Relaxed structures from a DFT study of an O vacancy near the interface of amorphous SiO2 on amorphous InGaZnO4

They can include metastable forms and reference structures, such as a clean host or a free molecule. Learned potentials proposed many of the starting structures, and made any amorphous part.

A reaction's end (Ga20HIn20O149Si35Zn20, charge +1), relaxed in HSE06:
245
Lattice="11 0 0 0 11 0 0 0 26.3236" pbc="T T T"
O 6.928 4.563 0.026
Si 9.313 10.124 0.116
O 7.631 9.936 0.209
O 6.797 1.911 0.46
O 1.517 7.478 0.51
O 9.699 0.575 0.578
O 4.704 3.749 0.56
Zn 0.499 5.743 0.609
Ga 6.312 0.174 0.732
O 2.242 2.525 0.748
O 2.229 10.503 0.81
Zn 8.949 2.263 0.866
In 5.34 5.785 0.897
O 9.313 5.98 1.084
O 6.548 7.482 1.092
O 9.971 8.985 1.111
H 9.052 5.269 1.688
In 8.445 7.784 1.822
Zn 2.95 3.875 2.048
Ga 0.933 8.633 1.984
In 1.928 0.996 2.208
O 0.904 4.651 2.178
O 6.033 10.76 2.473
O 4.276 5.373 2.662
Ga 10.5 3.459 2.815
O 2.714 8.435 2.845
Zn 4.612 9.367 2.773
O 10.941 7.399 3.068
O 0.747 10.202 3.095
O 6.037 2.819 3.164
O 0.403 1.943 3.278
Zn 7.918 2.515 3.397
O 3.514 10.916 3.379
O 3.111 2.509 3.463
O 8.138 8.588 3.66
Ga 5.54 4.483 3.779
O 7.017 5.574 3.849
Zn 3.627 6.962 3.782
Zn 0.722 5.787 3.933
Zn 7.4 10.336 3.879
In 5.04 1.202 4.024
O 8.556 0.875 4.198
Ga 2.224 9.842 4.177
O 5.122 8.171 4.281
O 10.252 4.425 4.449
In 10.626 0.578 4.661
Zn 6.815 7.369 4.849
In 9.928 8.107 4.757
O 2.37 6.065 4.909
Ga 2.548 2.168 5.203
O 6.149 10.88 5.274
O 1.723 0.52 5.389
O 4.748 4.563 5.438
In 8.347 4.918 5.412
O 7.26 3.138 5.578
O 2.615 8.968 5.705
O 10.551 9.782 5.68
O 8.536 6.932 5.772
O 4.253 1.869 5.906
Zn 5.052 9.291 6
O 0.156 6.948 6.084
O 1.832 3.536 6.244
O 10.092 1.816 6.309
Zn 10.837 3.614 6.343
Ga 3.127 4.949 6.282
In 7.92 1.257 6.375
Ga 1.851 7.497 6.518
Ga 5.615 3.502 6.742
O 6.223 7.941 6.977
O 9.44 4.77 7.27
In 2.001 10.447 7.267
O 2.973 6.36 7.429
O 8.195 10.481 7.392
Ga 10.029 6.585 7.537
O 6.112 1.822 7.613
Zn 10.051 9.783 7.567
O 4.226 10.135 7.571
Ga 4.488 0.955 7.666
O 6.586 4.895 7.651
O 3.966 3.875 7.884
Ga 7.527 8.845 7.893
O 2.718 1.253 8.138
O 9.212 8.09 8.226
O 1.543 8.581 8.16
Zn 10.34 1.617 8.359
O 8.467 2.218 8.442
Zn 5.703 6.619 8.403
O 0.303 10.945 8.439
Ga 2.368 3.002 8.463
Ga 7.94 4.016 8.613
O 0.533 3.225 8.739
O 0.373 6.116 8.788
Ga 6.77 1.493 9.417
In 2.287 6.958 9.398
O 4.339 7.635 9.497
O 6.853 9.15 9.594
O 4.997 0.709 9.678
Ga 10.772 4.645 9.68
In 4.747 9.609 9.745
Zn 4.798 4.077 9.832
O 6.597 3.313 9.924
O 8.938 4.893 9.911
Zn 0.896 9.642 10.009
O 3.095 3.003 10.245
O 6.3 6.152 10.421
O 3.497 5.545 10.563
O 2.837 10.121 10.745
O 7.642 0.737 10.836
In 8.332 9.719 10.921
O 10.288 10.373 10.858
In 3.137 1.115 11.029
O 1.378 7.987 11.084
Ga 7.934 5.839 11.214
O 0.527 4.962 11.333
Ga 4.78 6.729 11.318
O 9.766 2.513 11.446
Zn 2.362 4.278 11.527
O 8.985 7.265 11.678
In 7.739 2.648 11.833
Ga 10.583 0.905 11.879
O 1.281 1.594 12.008
O 4.75 8.495 12.049
O 5.718 2.504 12.351
In 0.127 6.906 12.355
Zn 10.559 3.844 12.636
O 7.602 4.631 12.567
In 2.694 8.909 12.736
O 7.573 9.491 12.827
O 3.613 1.142 13.084
O 4.575 5.718 13.069
O 9.928 0.041 13.435
O 2.199 6.86 13.382
Si 5.126 1.548 13.548
O 2.47 4.174 13.456
Zn 8.509 7.899 13.534
Ga 5.753 9.201 13.528
O 5.934 0.139 13.665
O 10.256 5.502 13.671
O 10.402 8.384 13.705
Zn 7.911 0.193 13.815
O 1.369 10.124 13.754
In 5.971 4.235 13.895
Si 3.129 5.626 13.895
In 1.919 2.078 14.013
O 8.237 2.099 14.017
O 10.867 2.688 14.156
Si 10.84 9.871 14.159
O 6.659 7.772 14.404
O 4.085 9.226 14.513
O 5.137 2.554 14.782
Si 9.476 2.554 14.985
Si 9.763 5.46 15.208
O 8.659 6.65 15.415
O 9.097 4.03 15.544
O 6.361 5.318 15.522
O 3.428 5.637 15.482
Si 7.013 6.742 15.621
O 10.377 10.026 15.722
O 2.128 2.028 15.98
Si 4.063 9.707 16.078
O 9.737 1.555 16.222
O 0.027 5.695 16.167
O 5.386 10.613 16.273
O 7.904 10.793 16.441
O 2.755 10.531 16.512
Si 9.512 0.017 16.654
Si 3.6 5.125 17.014
O 6.663 7.412 17.044
Si 2.478 1.014 17.147
O 4.405 3.751 17.089
O 4.236 8.476 17.093
Si 6.52 0.202 17.23
O 6.316 1.795 17.409
O 2.103 4.965 17.633
Si 0.589 5.524 17.654
Si 5.271 7.511 17.863
O 3.79 1.427 18.024
Si 4.966 2.532 17.954
O 4.458 6.129 17.957
O 1.265 0.946 18.214
O 9.913 10.787 18.19
O 0.579 7.007 18.307
O 10.616 4.563 18.532
O 6.495 10.534 18.703
Si 10.923 0.725 19.048
O 10.089 2.088 19.321
O 5.745 8.086 19.313
O 5.363 3.085 19.436
O 2.62 8.122 19.61
Si 1.182 7.389 19.737
Si 10.361 3.593 19.792
Si 5.888 9.614 19.868
O 4.37 9.987 20.31
O 0.286 0.037 20.453
O 3.129 3.975 20.465
O 0.2 8.398 20.53
O 1.392 6.035 20.582
O 0.654 3.532 20.745
Si 4.713 3.846 20.68
O 9.145 4.144 20.747
O 5.246 5.369 20.869
Si 3.36 8.857 20.852
Si 1.797 4.579 21.11
O 6.753 9.786 21.214
Si 0.644 9.743 21.326
O 4.086 7.701 21.746
O 2.216 9.62 21.7
O 4.996 3.038 22.054
Si 5.029 6.433 22.058
Si 8.842 3.989 22.317
O 6.513 6.955 22.396
O 7.566 3.057 22.573
O 1.949 4.728 22.707
O 10.877 9.842 22.724
Si 6.791 10.381 22.729
O 6.098 0.838 22.857
O 8.938 8.079 22.881
Si 6.136 2.431 23.008
O 8.37 10.649 23.025
O 10.139 3.454 23.115
O 8.547 5.437 23.094
Si 7.863 6.947 23.224
O 4.393 5.626 23.345
Si 9.47 9.541 23.395
O 6.173 9.353 23.788
Si 2.947 5.103 23.895
O 5.844 2.863 24.548
Si 10.58 3.457 24.671
O 2.336 6.377 24.711
O 3.01 3.76 24.816
O 7.583 6.979 24.837
O 0.786 2.431 24.895
O 9.722 9.576 24.98
O 3.027 0.975 25.09
O 2.829 9.118 25.08
O 10.824 5.002 25.233
Si 2.317 2.418 25.454
O 9.195 3.161 25.494
In 8.647 5.263 25.468
In 6.099 8.502 25.601
Si 2.721 7.606 25.695
Si 3.203 10.526 25.859
Si 6.015 3.205 26.114
O 4.268 7.287 26.171
O 4.827 10.341 26.254
